Relaxed structures: F-43m InSb(110) on R-3m RbNdO2(10-14)

3 cells of InSb(110) on 3 of RbNdO2(10-14), with [1-1-2] along [20-2-1]; the film is strained by −3.0% and −3.6% in the plane and +2.8% along its normal. The learned potential PET-MAD placed the film on the substrate, for up to three pairs of terminations. DFT then relaxed up to 6 Å on each side of the interface, with the rest of the substrate held and the rest of the film rigid, and the same atoms of each slab alone.

The interface (30 In, 21 Nd, 42 O, 21 Rb and 30 Sb atoms), relaxed in r2SCAN+rVV10:
144
Lattice="0 7.7528 0 -10.9017 0 0 0 0 56" pbc="T T F"
Rb -10.897 5.156 7.369
Rb -7.263 5.156 7.369
Rb -3.629 5.156 7.369
O -9.087 7.481 7.596
O -5.453 7.481 7.596
O -1.819 7.481 7.596
Nd -7.27 1.206 7.719
Nd -3.636 1.206 7.719
Nd -0.003 1.206 7.719
O -9.086 2.878 7.912
O -5.452 2.878 7.912
O -1.818 2.878 7.912
O -10.9 1.465 10.068
O -7.267 1.465 10.068
O -3.633 1.465 10.068
Nd -9.088 3.103 10.297
Nd -5.454 3.103 10.297
Nd -1.82 3.103 10.297
Rb -9.081 6.901 10.351
Rb -5.447 6.901 10.351
Rb -1.813 6.901 10.351
O -7.268 4.665 10.578
O -3.634 4.665 10.578
O 0 4.665 10.578
O -9.085 3.244 12.819
O -5.451 3.244 12.819
O -1.817 3.244 12.819
Rb -7.268 0.94 13.054
Rb -3.634 0.94 13.054
Rb 0 0.94 13.054
Nd -7.268 4.816 13.054
Nd -3.634 4.816 13.054
Nd 0 4.816 13.054
O -9.085 6.388 13.29
O -5.451 6.388 13.29
O -1.817 6.388 13.29
O -7.268 4.948 15.465
O -3.634 4.948 15.465
O 0 4.948 15.465
Rb -9.085 2.643 15.701
Rb -5.451 2.643 15.701
Rb -1.817 2.643 15.701
Nd -9.085 6.519 15.701
Nd -5.451 6.519 15.701
Nd -1.817 6.519 15.701
O -7.268 0.338 15.937
O -3.634 0.338 15.937
O 0 0.338 15.937
O -9.085 6.651 18.111
O -5.451 6.651 18.111
O -1.817 6.651 18.111
Nd -7.268 0.47 18.347
Nd -3.634 0.47 18.347
Nd 0 0.47 18.347
Rb -7.268 4.346 18.347
Rb -3.634 4.346 18.347
Rb 0 4.346 18.347
O -9.085 2.042 18.583
O -5.451 2.042 18.583
O -1.817 2.042 18.583
O -7.266 0.583 20.757
O -3.638 0.592 20.764
O -0.007 0.615 20.75
Nd -9.09 2.142 21.015
Nd -1.812 2.129 21.022
Nd -5.464 2.162 21.018
Rb -9.105 6.056 20.973
Rb -5.449 6.091 21.02
Rb -1.801 6.064 20.959
O -0.008 3.729 21.256
O -7.256 3.767 21.339
O -3.654 3.764 21.305
O -9.093 2.283 23.349
O -5.45 2.313 23.308
O -1.829 2.312 23.421
Nd -10.898 3.993 23.548
O -1.88 5.386 23.546
Nd -3.594 3.817 23.61
O -9.047 5.378 23.595
Nd -7.348 3.792 23.684
Rb -7.354 7.714 23.747
Rb -3.575 0.078 23.827
Rb -10.888 0.096 24.084
O -5.452 5.154 24.588
Sb -2.056 5.761 26.479
In -4.972 5.707 26.566
Sb -5.694 0.707 26.744
Sb -9.319 3.127 26.711
In -1.107 3.333 27.424
In -8.328 0.68 27.572
Sb -5.754 4.418 29.083
In -1.534 6.653 29.11
In -8.53 4.198 29.241
Sb -2.248 1.626 29.289
In -5.04 1.722 29.267
Sb -9.619 6.772 29.348
In -8.633 0.355 31.611
Sb -5.859 0.411 31.612
In -1.365 2.939 31.611
Sb -9.492 2.996 31.612
In -4.999 5.524 31.611
Sb -2.225 5.58 31.612
In -4.999 1.647 33.984
Sb -2.225 1.704 33.984
In -8.633 4.231 33.984
Sb -5.859 4.288 33.984
In -1.365 6.816 33.984
Sb -9.492 6.872 33.984
In -8.633 0.355 36.356
Sb -5.859 0.411 36.357
In -1.365 2.939 36.356
Sb -9.492 2.996 36.357
In -4.999 5.524 36.356
Sb -2.225 5.58 36.357
In -4.999 1.647 38.728
Sb -2.225 1.704 38.729
In -8.633 4.231 38.728
Sb -5.859 4.288 38.729
In -1.365 6.816 38.728
Sb -9.492 6.872 38.729
In -8.633 0.355 41.101
Sb -5.859 0.411 41.101
In -1.365 2.939 41.101
Sb -9.492 2.996 41.101
In -4.999 5.524 41.101
Sb -2.225 5.58 41.101
In -4.999 1.647 43.473
Sb -2.225 1.704 43.474
In -8.633 4.231 43.473
Sb -5.859 4.288 43.474
In -1.365 6.816 43.473
Sb -9.492 6.872 43.474
Sb -5.882 0.369 45.795
Sb -9.516 2.953 45.795
Sb -2.248 5.537 45.795
In -8.668 0.294 45.92
In -1.4 2.878 45.92
In -5.034 5.462 45.92
In -4.724 2.047 47.669
In -8.358 4.631 47.669
In -1.09 7.215 47.669
Sb -2.089 1.905 48.511
Sb -5.723 4.489 48.511
Sb -9.356 7.073 48.511

The strained slab of F-43m InSb(110) alone (30 In and 30 Sb atoms), relaxed in r2SCAN+rVV10:
60
Lattice="0 7.7528 0 -10.9017 0 0 0 0 35.84" pbc="T T F"
Sb -5.765 0.713 6.94
Sb -9.399 3.297 6.94
Sb -2.131 5.881 6.94
In -8.405 0.846 7.789
In -1.137 3.431 7.789
In -4.771 6.015 7.789
In -5.089 1.67 9.529
In -8.723 4.255 9.529
In -1.455 6.839 9.529
Sb -2.301 1.75 9.672
Sb -5.934 4.334 9.672
Sb -9.568 6.918 9.672
In -8.676 0.453 11.989
Sb -5.902 0.51 11.989
In -1.408 3.038 11.989
Sb -9.536 3.094 11.989
In -5.042 5.622 11.989
Sb -2.268 5.678 11.989
In -5.042 1.745 14.361
Sb -2.268 1.802 14.362
In -8.676 4.33 14.361
Sb -5.902 4.386 14.362
In -1.408 6.914 14.361
Sb -9.536 6.97 14.362
In -8.676 0.453 16.733
Sb -5.902 0.51 16.734
In -1.408 3.038 16.733
Sb -9.536 3.094 16.734
In -5.042 5.622 16.733
Sb -2.268 5.678 16.734
In -5.042 1.745 19.106
Sb -2.268 1.802 19.106
In -8.676 4.33 19.106
Sb -5.902 4.386 19.106
In -1.408 6.914 19.106
Sb -9.536 6.97 19.106
In -8.676 0.453 21.478
Sb -5.902 0.51 21.479
In -1.408 3.038 21.478
Sb -9.536 3.094 21.479
In -5.042 5.622 21.478
Sb -2.268 5.678 21.479
In -5.042 1.745 23.85
Sb -2.268 1.802 23.851
In -8.676 4.33 23.85
Sb -5.902 4.386 23.851
In -1.408 6.914 23.85
Sb -9.536 6.97 23.851
Sb -5.925 0.467 26.172
Sb -9.559 3.051 26.172
Sb -2.292 5.635 26.172
In -8.711 0.392 26.297
In -1.443 2.977 26.297
In -5.077 5.561 26.297
In -4.767 2.145 28.047
In -8.401 4.729 28.047
In -1.133 7.314 28.047
Sb -2.132 2.003 28.889
Sb -5.766 4.587 28.889
Sb -9.4 7.171 28.889
